Relaxed structures: RbCaInP2

In RbCaInP2, every Ca atom was replaced by Mg, Sr, Ba or Pb. Each began in the structure of RbCaInP2, and the atoms and the lattice relaxed within its symmetry.

RbSrInP2 (P-4m2), held on the lattice of RbCaInP2, relaxed in PBEsol (VASP):
{"group": "P-4m2", "cell": {"a": 4.621, "c": 7.791}, "sites": [["In", "1a", 0, 0, 0], ["P", "2g", 0, 0.5, 0.8013], ["Rb", "1d", 0, 0, 0.5], ["Sr", "1b", 0.5, 0.5, 0]]}
